Relaxed point defects in H3O2 (C2/c)

Each is one defect in a periodic cell, named by the atoms that it adds and removes. Nearby atoms may have rearranged, and its site needn't be the most stable one. Unless it was free, the lattice is the bulk crystal's, which may come from another functional.

O in place of one H atom (H71O49, charge -3), loosely relaxed in r2SCAN+rVV10:
120
Lattice="4.609 0 7.7955 0 9.2456 0 -10.5288 0 3.7474" pbc="T T T"
O -0.317 7.662 0.388
O -2.411 5.367 1.12
H -1.793 1.247 1.454
H -1.753 6.012 1.465
O -1.07 7.646 1.639
O 0.396 4.573 1.749
H -3.643 9.125 1.84
H -2.689 4.779 1.882
O -1.083 1.474 2.15
H -4.475 3.327 2.17
O -5.271 6.315 2.181
H -4.465 7.782 2.268
H -0.345 7.934 2.269
H -0.295 2.895 2.53
O -3.94 8.549 2.604
O 0.182 3.664 2.923
O -7.445 8.503 2.998
O -3.241 3.86 3.093
O 0.983 8.398 3.109
O -1.94 1.52 3.335
H -6.924 7.719 3.32
H -2.721 3.075 3.378
H 1.531 7.639 3.431
H -7.109 3.256 3.544
O -5.906 6.383 3.497
H -2.739 8.014 3.515
H 1.486 3.346 3.585
H -4.617 0.22 3.831
H -8.795 5.115 3.841
H -7.806 8.997 3.778
H -3.579 4.41 3.899
H -0.435 4.73 3.901
H 0.72 8.98 3.881
O -8.709 6.078 3.991
H -1.333 1.237 4.067
H -5.168 5.899 4.14
H -9.885 1.231 4.196
O -6.385 2.891 4.158
O 2.254 3.082 4.227
H -9.614 6.408 4.158
O -2.052 7.636 4.151
H -5.492 1.481 4.295
H -1.237 6.111 4.26
O -4.95 0.723 4.616
O -0.715 5.365 4.631
O -4.224 5.301 4.919
O -8.534 0.694 4.981
O 0.153 0.757 4.96
H -3.647 6.02 5.233
H -7.983 1.45 5.309
H 0.651 1.541 5.29
O -7.08 2.852 5.447
H -7.975 6.115 5.352
O -2.804 7.633 5.405
O 1.486 3.019 5.484
H 0.46 5.878 5.5
H -3.398 1.318 5.568
H -8.842 0.138 5.746
H -0.262 0.303 5.74
O -2.452 1.449 5.762
H 2.793 9.047 5.779
H -5.576 9.064 5.762
H -6.375 3.318 6.041
H -1.349 4.396 5.954
H -4.774 4.567 6.015
H -2.136 8.065 6.026
H -2.323 2.361 6.105
O 1.163 6.245 6.139
O -7.29 6.299 6.095
H 2.163 3.353 6.155
H -6.448 7.748 6.21
H 1.95 7.728 6.226
O -5.93 8.528 6.536
O 2.46 8.509 6.553
O -1.65 3.847 6.711
O -5.207 3.945 6.755
O -0.93 8.58 6.94
O 3.364 3.885 7.058
H -0.798 3.486 7.202
O -8.068 6.274 7.334
H -0.415 7.82 7.297
H -4.518 2.462 7.376
H 3.918 3.166 7.445
O 0.397 6.318 7.387
H -4.707 8.017 7.389
H -5.515 4.511 7.494
H 3.61 8.035 7.542
H -6.619 0.296 7.689
H 1.754 0.364 7.693
O -4.435 1.552 7.737
H -1.285 9.15 7.689
H 3.024 4.42 7.83
H -2.284 4.787 7.775
H -3.497 1.384 7.947
H -7.374 5.933 7.981
H 1.068 5.923 8.046
O -4.029 7.616 8.026
H -7.509 1.581 8.11
O 0.26 2.963 8.07
H 0.954 1.771 8.227
H -3.185 6.087 8.19
O -7.069 0.76 8.443
O 1.518 0.89 8.489
O -2.644 5.347 8.544
O -1.918 0.815 8.835
O -6.16 5.432 8.896
H -1.375 1.587 9.141
H -5.611 6.186 9.226
O -0.546 3 9.306
O -4.797 7.674 9.274
H -5.707 1.264 9.414
H -1.401 5.926 9.415
H -2.202 0.289 9.62
H -3.343 4.302 9.669
H -6.457 4.875 9.663
H -4.077 7.966 9.919
O -5.094 1.565 10.137
H -4.206 3.003 10.132
O -3.651 3.758 10.438
O -5.949 1.544 11.318

O in place of one H atom (H71O49, charge +2, atomic moments summing to 0.9 μB), loosely relaxed in r2SCAN+rVV10:
120
Lattice="4.609 0 7.7955 0 9.2456 0 -10.5288 0 3.7474" pbc="T T T"
O -0.045 7.63 0.36
H -2.25 1.076 1.079
O -2.351 5.484 1.136
H -1.818 6.251 1.458
O -0.911 7.721 1.534
H -3.661 8.97 1.808
O 0.035 2.824 1.928
H -2.709 4.967 1.913
H -4.506 3.325 2.19
O -5.344 6.238 2.23
H -0.237 8.032 2.22
H -4.495 7.706 2.343
O -1.141 1.625 2.497
O -3.958 8.489 2.617
O 0.189 3.625 2.91
O -3.333 3.948 3.048
O -7.509 8.486 2.994
H -8.715 4.532 3.201
O 0.986 8.467 3.164
H -6.982 7.709 3.312
H -2.693 3.274 3.376
O -6.201 6.22 3.427
H 1.506 7.663 3.423
H -6.96 3.361 3.473
H -2.772 8.025 3.574
O -1.488 2.064 3.673
H -4.629 0.228 3.825
H 1.592 3.187 3.786
H -3.685 4.454 3.833
H -7.836 9.012 3.78
H -0.599 4.919 3.919
H -9.713 1.223 3.964
H 0.681 8.923 3.98
H -5.531 5.877 4.109
O -6.351 2.975 4.152
H -9.799 6.179 4.226
H -5.482 1.509 4.295
O -2.107 7.725 4.275
O 2.293 2.842 4.399
O -9.218 5.395 4.426
H -1.33 6.266 4.386
O -4.928 0.755 4.61
O -0.8 5.48 4.692
H -0.641 1.156 4.771
O -8.511 0.709 4.915
O -4.345 5.383 5.017
H -9.679 4.845 5.082
H -8.01 1.505 5.222
O 0.059 0.689 5.311
O -7.204 3.018 5.337
H -3.82 6.15 5.34
H -7.933 5.941 5.374
O -2.979 7.672 5.448
H -3.703 1.298 5.494
H 0.474 6.031 5.524
H 3.115 9.213 5.498
H 0.675 1.427 5.585
H -8.853 0.214 5.701
O 1.548 2.802 5.651
H -1.459 4.479 5.845
H -4.673 4.845 5.789
H -5.592 9.044 5.77
H -6.535 3.359 6.013
O -7.306 6.289 6.068
H -2.369 8.04 6.132
O -3.028 1.645 6.161
O 1.158 6.42 6.156
H -6.484 7.749 6.207
H 2.052 7.795 6.228
H -2.278 3.135 6.278
H 2.216 3.248 6.286
H -0.493 9.198 6.328
O -5.928 8.501 6.542
O 2.653 8.561 6.462
O -1.758 3.915 6.611
O -5.321 3.853 6.938
O 3.338 3.866 7.117
O -0.964 8.575 7.079
H 2.205 9.156 7.157
H -4.771 3.098 7.251
O -8.165 6.21 7.252
H -0.389 7.78 7.332
O -3.844 1.636 7.379
H 3.893 3.117 7.439
O 0.406 6.42 7.407
H -4.699 7.874 7.393
H -0.47 3.348 7.463
H 3.952 7.972 7.452
H -6.569 0.069 7.598
H -5.65 4.376 7.718
H -2.408 4.717 7.67
H 2.989 4.406 7.877
H -7.496 5.873 7.932
H -1.312 9.15 7.918
H -3.18 1.267 8.029
O -4.032 7.495 8.049
H -7.478 1.4 8.144
H 1.059 1.553 8.135
O 0.206 2.97 8.101
H 1.103 6.038 8.051
H -3.314 6.061 8.183
O 1.614 0.749 8.334
O -6.917 0.613 8.413
O -2.755 5.277 8.475
O -1.885 0.69 8.906
O -6.298 5.385 8.872
H -5.541 1.294 9.235
H -1.347 1.466 9.22
H -5.75 6.143 9.182
O -0.574 2.939 9.336
H -3.242 4.637 9.312
O -4.804 7.579 9.285
H -1.365 5.861 9.362
H -2.226 0.155 9.694
H -6.606 4.863 9.659
O -4.937 1.697 9.909
H -4.104 7.954 9.917
H -4.236 3.182 10.046
O -3.663 3.965 10.283
O -5.779 1.579 11.096

O in place of one H atom (H71O49, charge -2, atomic moments summing to 0.8 μB), loosely relaxed in r2SCAN+rVV10:
120
Lattice="4.609 0 7.7955 0 9.2456 0 -10.5288 0 3.7474" pbc="T T T"
O -0.262 7.604 0.384
H -2.112 1.113 1.122
O -2.375 5.401 1.174
H -1.808 6.14 1.502
O -1.023 7.643 1.63
O 0.162 4.42 1.743
H -3.599 9.069 1.869
H -2.668 4.84 1.955
O -0.913 1.463 2.245
H -4.419 3.395 2.247
O -5.267 6.309 2.165
H -4.461 7.756 2.281
H -0.296 7.935 2.265
H -0.428 2.352 2.413
O -3.93 8.519 2.625
O 0.12 3.687 2.874
O -7.451 8.503 3.011
O -3.247 3.895 3.112
O 0.996 8.37 3.115
O -1.922 1.526 3.3
H -6.929 7.718 3.326
H -2.717 3.112 3.378
H 1.541 7.608 3.431
H -7.118 3.287 3.519
O -5.926 6.352 3.472
H -2.726 7.999 3.545
H 1.589 3.452 3.635
H -8.687 5.137 3.644
H -4.634 0.219 3.834
H -7.811 8.995 3.793
H -3.598 4.461 3.942
H -0.353 4.795 3.922
H 0.728 8.95 3.888
H -1.429 1.223 4.106
O -6.428 2.895 4.144
H -5.18 5.891 4.115
O -8.673 6.016 4.085
H -9.582 6.373 4.133
H -9.915 1.204 4.176
O -2.025 7.645 4.179
H -5.506 1.478 4.305
O 2.269 3.105 4.274
H -1.191 6.166 4.272
O -4.952 0.728 4.62
O -0.656 5.423 4.643
O -4.219 5.296 4.9
O -8.56 0.693 4.98
O 0.176 0.711 4.985
H -3.648 6.02 5.216
H -8.016 1.454 5.302
H 0.663 1.502 5.3
H -7.883 6.091 5.342
O -7.153 2.912 5.42
O -2.78 7.61 5.434
H -3.404 1.253 5.531
O 1.455 3.051 5.491
H 0.509 5.918 5.535
H -8.849 0.131 5.749
H -0.23 0.26 5.769
O -2.464 1.401 5.753
H -1.365 4.459 5.848
H 2.834 9.034 5.799
H -5.572 9.062 5.783
H -2.36 2.332 6.03
H -6.429 3.342 6.015
H -4.8 4.536 6.02
O -7.231 6.28 6.118
H -2.118 8.045 6.056
H 2.132 3.393 6.167
O 1.203 6.248 6.199
H -6.429 7.74 6.24
H 1.982 7.72 6.276
O -1.683 3.887 6.59
O -5.92 8.53 6.558
O 2.518 8.492 6.583
O -5.238 3.931 6.746
O -0.905 8.56 6.984
H -0.873 3.572 7.059
O 3.312 3.885 7.075
O -8.092 6.19 7.297
H -0.412 7.789 7.345
H -4.531 2.449 7.36
H 3.841 3.136 7.444
O 0.403 6.279 7.423
H -4.709 8.035 7.42
H -5.534 4.501 7.487
H 3.678 7.986 7.527
H -6.606 0.266 7.707
H 1.907 0.275 7.702
O -4.442 1.552 7.741
H -2.339 4.864 7.714
H -1.27 9.128 7.725
H 2.984 4.431 7.84
H -3.5 1.378 7.92
H -7.412 5.891 7.979
H -7.499 1.539 8.123
H 1.075 5.909 8.094
O -4.028 7.641 8.062
H 0.823 2.172 8.201
O 0.342 3.059 8.153
H -3.206 6.154 8.175
O -7.055 0.733 8.463
O 1.648 0.855 8.469
O -2.665 5.394 8.498
O -1.905 0.82 8.863
O -6.18 5.432 8.889
H -1.381 1.586 9.189
H -5.637 6.193 9.214
O -4.797 7.665 9.304
H -5.657 1.292 9.406
O -0.487 3.047 9.358
H -1.395 5.949 9.382
H -2.21 0.29 9.641
H -3.351 4.346 9.601
H -6.477 4.883 9.658
H -4.083 7.974 9.951
O -5.085 1.633 10.144
H -4.239 3.079 10.123
O -3.664 3.837 10.395
O -5.974 1.552 11.31

F in place of one O atom (FH72O47, charge +1), loosely relaxed in r2SCAN+rVV10:
120
Lattice="4.609 0 7.7955 0 9.2456 0 -10.5288 0 3.7474" pbc="T T T"
O -0.091 7.608 0.379
O -2.213 5.334 1.195
H -1.688 6.111 1.509
H -1.946 1.337 1.58
O -0.916 7.619 1.598
H -3.693 9.103 1.813
H 0.607 4.328 1.907
H -2.534 4.803 1.968
H -4.456 3.315 2.202
O -5.339 6.399 2.218
F -1.311 1.742 2.27
H -4.602 7.79 2.312
H -0.244 7.98 2.26
H -0.296 3.091 2.409
O -4.077 8.606 2.601
O 0.302 3.811 2.701
O -7.626 8.557 2.963
O -3.263 3.816 3.125
O 0.939 8.522 3.182
H -7.088 7.796 3.287
H -4.679 0.12 3.415
H -7.031 3.3 3.415
H -2.763 3.07 3.502
O -6.124 6.397 3.454
H 1.487 7.766 3.501
H -2.721 8.002 3.55
H 1.515 3.269 3.591
H -8.919 4.829 3.73
H -7.983 9.056 3.749
H -0.237 4.89 3.84
H -3.611 4.373 3.88
H -9.784 1.274 4.008
H 0.584 9.037 3.951
H -5.654 1.612 4.069
O -6.336 2.933 4.078
H -5.459 5.981 4.095
O 2.21 2.924 4.235
H -9.805 6.104 4.199
O -2.036 7.654 4.174
O -5.126 0.744 4.273
H -1.076 6.212 4.25
O -9.267 5.335 4.509
O -0.513 5.482 4.592
H -4.393 0.96 4.92
O -8.6 0.74 4.954
O -4.28 5.378 4.965
H -1.396 1.401 5.124
O -2.315 1.897 5.111
O -0.049 0.755 5.219
H -8.052 1.499 5.262
O -7.118 2.925 5.322
H -3.696 6.111 5.28
H -8.088 5.852 5.431
O -2.819 7.544 5.41
H 0.59 1.476 5.468
O 1.446 2.92 5.48
H 0.711 5.985 5.509
H -5.859 8.865 5.552
H -8.929 0.227 5.74
H -4.623 4.865 5.748
H -1.113 4.632 5.836
H 2.996 9.089 5.844
O -3.158 1.059 5.941
H -0.188 0.127 5.981
H -6.449 3.319 5.97
H -1.954 3.33 6.14
H 2.13 3.304 6.121
O -7.389 6.188 6.081
H -2.136 7.855 6.083
O 1.362 6.31 6.206
H -6.595 7.588 6.157
H 2.121 7.812 6.344
O -6.044 8.391 6.383
O -1.488 4.073 6.576
O 2.643 8.6 6.64
O -5.265 3.864 6.872
O 3.329 3.846 7.002
O -0.911 8.325 7.035
O -3.488 1.763 7.143
H -4.658 3.146 7.14
H 3.884 3.078 7.294
O -8.163 6.251 7.321
H -0.363 7.554 7.342
H -4.755 7.935 7.29
O 0.539 6.183 7.407
H -0.343 3.44 7.47
H 3.866 8.013 7.523
H -6.63 0.174 7.597
H -5.589 4.37 7.676
H -2.235 4.964 7.721
H 2.05 0.272 7.767
H -2.868 1.333 7.85
H 3.033 4.364 7.795
H -1.231 8.854 7.808
H -7.484 5.87 7.963
O -4.069 7.647 7.962
H -7.441 1.492 8.072
O 0.294 2.979 8.111
H 1.223 5.834 8.07
H 1.138 1.569 8.209
H -3.173 6.203 8.163
O -6.876 0.736 8.374
O 1.679 0.803 8.547
O -2.603 5.469 8.499
O -6.219 5.323 8.809
O -1.914 0.755 8.853
H -5.688 6.101 9.106
H -5.628 1.265 9.248
H -1.373 1.517 9.186
O -4.882 7.62 9.176
O -0.521 2.96 9.333
H -1.421 6.038 9.358
H -2.351 0.275 9.615
H -3.257 4.409 9.612
H -6.545 4.812 9.601
H -4.225 8.003 9.837
O -4.971 1.627 9.921
H -4.13 3.098 10.038
O -3.57 3.845 10.37
O -5.819 1.628 11.113

F in place of one O atom (FH72O47, charge -1), loosely relaxed in r2SCAN+rVV10:
120
Lattice="4.609 0 7.7955 0 9.2456 0 -10.5288 0 3.7474" pbc="T T T"
O -0.111 7.601 0.368
O -2.301 5.302 1.225
H -1.759 6.059 1.547
O -0.898 7.547 1.598
F -0.531 2.049 1.788
H -3.661 9.03 1.854
H -2.624 4.748 1.992
H 0.823 4.514 2.051
H -4.501 3.315 2.182
O -5.378 6.23 2.221
H -0.263 7.989 2.244
H 0.014 3.107 2.342
H -4.508 7.731 2.37
O -3.964 8.493 2.671
H -1.541 1.664 2.752
O 0.488 3.956 2.79
O -7.545 8.463 3.017
O -3.334 3.759 3.094
O 0.93 8.583 3.138
H -7.009 7.695 3.332
H -2.842 2.915 3.414
O -6.166 6.213 3.437
H -7.03 3.356 3.47
H 1.497 7.843 3.451
H -2.761 7.982 3.536
O -2.153 1.572 3.563
H 1.595 3.409 3.65
H -8.869 4.901 3.719
H -4.597 0.241 3.774
H -0.26 4.838 3.829
H -7.868 8.998 3.801
H -9.809 1.305 3.942
H -3.647 4.297 3.86
H 0.606 9.114 3.927
O -6.346 3.014 4.129
H -5.483 5.871 4.102
H -5.495 1.524 4.228
H -9.72 6.207 4.187
O -2.085 7.575 4.178
H -1.523 1.343 4.277
O 2.275 3 4.309
H -1.187 6.124 4.278
O -9.126 5.473 4.485
O -4.968 0.756 4.551
O -0.646 5.366 4.606
O -8.501 0.732 4.895
O -4.294 5.377 5.021
O 0.02 0.768 5.123
H -8.002 1.518 5.216
H -3.729 6.136 5.315
H -3.746 1.294 5.448
H 0.58 1.517 5.43
O -7.151 3.009 5.358
H -7.966 5.954 5.408
O -2.865 7.571 5.415
O 1.48 2.976 5.534
H 0.533 5.859 5.535
H -8.92 0.282 5.676
H -1.355 4.397 5.704
H -5.591 9.025 5.666
H -4.608 4.864 5.811
H 2.986 8.965 5.775
H -0.267 0.222 5.895
H -6.475 3.354 6.02
O -3.082 1.649 6.122
O -7.28 6.28 6.081
H -6.444 7.72 6.149
H -2.177 7.912 6.073
H -2.236 3.113 6.183
H 2.155 3.329 6.196
O 1.236 6.195 6.183
H 2.124 7.662 6.23
O -1.7 3.885 6.49
O 2.666 8.425 6.544
O -5.898 8.489 6.453
O -5.271 3.86 6.961
O -1.005 8.406 6.996
O 3.381 3.858 7.08
O -3.869 1.628 7.344
H -4.729 3.093 7.27
O -8.096 6.352 7.301
H -0.422 7.681 7.323
H 3.909 3.061 7.354
H -0.466 3.369 7.424
O 0.457 6.216 7.429
H -4.714 7.978 7.367
H 3.813 7.958 7.506
H -6.606 0.234 7.561
H -2.336 4.852 7.635
H 1.842 0.163 7.708
H -5.605 4.379 7.744
H -1.29 8.969 7.764
H 3.043 4.328 7.887
H -3.185 1.275 7.998
H -7.455 5.945 7.965
O -4.035 7.61 8.023
H -7.449 1.526 8.097
O 0.209 3.015 8.077
H 1.132 5.838 8.08
H -3.193 6.144 8.121
H 0.982 1.445 8.173
O 1.344 0.579 8.445
O -6.905 0.741 8.363
O -2.657 5.371 8.425
O -1.961 0.759 8.886
O -6.255 5.377 8.884
H -5.598 1.229 9.166
H -1.408 1.525 9.188
H -5.699 6.136 9.183
O -0.592 2.998 9.303
O -4.827 7.601 9.256
H -1.438 5.873 9.353
H -3.309 4.37 9.571
H -2.274 0.235 9.67
H -6.562 4.847 9.676
O -4.92 1.558 9.836
H -4.145 7.962 9.91
H -4.149 3.06 10.02
O -3.64 3.844 10.348
O -5.804 1.611 11.004

F in place of one O atom (FH72O47, atomic moments summing to 0.9 μB), loosely relaxed in r2SCAN+rVV10:
120
Lattice="4.609 0 7.7955 0 9.2456 0 -10.5288 0 3.7474" pbc="T T T"
O -0.102 7.578 0.332
O -2.257 5.33 1.148
H -1.956 1.272 1.331
H -1.705 6.079 1.481
O -0.856 7.547 1.58
H 0.594 4.3 1.937
H -2.602 4.784 1.91
H -3.497 9.217 1.913
F -0.895 1.734 1.96
H -4.449 3.232 2.233
O -5.377 6.453 2.174
H -0.192 7.956 2.222
H -4.436 7.935 2.331
H -0.248 2.974 2.382
O 0.279 3.78 2.714
O -3.911 8.689 2.683
O -3.355 3.849 3.011
O -7.523 8.623 3.001
O 1.006 8.517 3.095
H -6.972 7.843 3.292
H -7.014 3.333 3.449
O -6.172 6.424 3.397
H 1.539 7.76 3.431
H -2.804 3.147 3.502
H -2.696 8.044 3.539
H 1.479 3.298 3.565
H -3.722 4.444 3.715
H -8.909 4.827 3.72
H -4.559 0.331 3.844
H -0.308 4.809 3.842
H -7.892 9.123 3.808
H 0.666 9.061 3.871
H -9.841 1.277 4.016
O -6.348 2.997 4.135
H -5.499 6.042 4.054
O 2.194 2.977 4.22
H -9.788 6.107 4.177
O -2.033 7.624 4.168
H -5.454 1.612 4.34
H -1.127 6.151 4.253
H -1.409 1.609 4.366
O -2.202 2.166 4.517
O -9.242 5.347 4.495
O -4.971 0.796 4.639
O -0.584 5.406 4.596
O -8.536 0.73 4.908
O -4.337 5.454 4.929
O 0.094 0.713 5.039
H -8.031 1.514 5.231
H -2 2.696 5.324
O -7.178 2.986 5.336
H -3.734 6.166 5.252
H 0.642 1.47 5.357
H -8.074 5.841 5.42
O -2.809 7.582 5.403
O 1.421 2.987 5.459
H 0.622 5.93 5.484
H -4.009 0.946 5.649
H -8.894 0.213 5.688
H -4.646 4.905 5.697
H -5.749 8.896 5.669
H -0.203 0.186 5.816
H -1.207 4.489 5.852
H 2.958 9.077 5.853
H -6.529 3.374 6.004
H 2.109 3.336 6.109
O -7.372 6.174 6.074
H -2.133 7.907 6.073
O 1.288 6.289 6.157
H -6.556 7.591 6.175
H 2.093 7.791 6.304
O -3.351 0.853 6.508
O -1.607 3.885 6.534
O -6.014 8.375 6.461
O 2.635 8.549 6.629
O -5.285 3.89 6.861
H -0.846 3.489 7.023
O 3.33 3.836 7.015
O -0.911 8.393 7.027
H -4.757 3.115 7.141
H 3.855 3.052 7.32
O -8.148 6.239 7.307
H -0.357 7.624 7.328
O 0.496 6.214 7.384
H -4.763 7.903 7.383
O -3.805 1.635 7.491
H 3.828 7.979 7.494
H -6.674 0.199 7.6
H -5.598 4.389 7.672
H -2.246 4.847 7.666
H 3.015 4.356 7.804
H -1.23 8.889 7.804
H 2.064 0.335 7.887
H -7.48 5.858 7.956
H 1.185 5.86 8.038
O -4.063 7.6 8.04
H -7.474 1.534 8.068
O 0.255 2.814 8.111
H -3.165 6.113 8.123
H 0.894 2.004 8.267
O -6.906 0.777 8.368
O -2.596 5.376 8.447
H -2.762 1.192 8.538
O 1.769 0.888 8.651
O -6.23 5.311 8.84
O -1.969 0.835 9.075
H -5.634 1.264 9.228
H -5.698 6.072 9.166
H -1.327 1.623 9.318
H -1.414 6.013 9.327
O -4.854 7.575 9.268
O -0.518 2.834 9.352
H -3.273 4.377 9.569
H -6.56 4.779 9.623
H -2.346 0.223 9.891
O -4.971 1.586 9.914
H -4.206 7.99 9.904
H -4.152 3.08 10.032
O -3.592 3.834 10.343
O -5.841 1.609 11.091
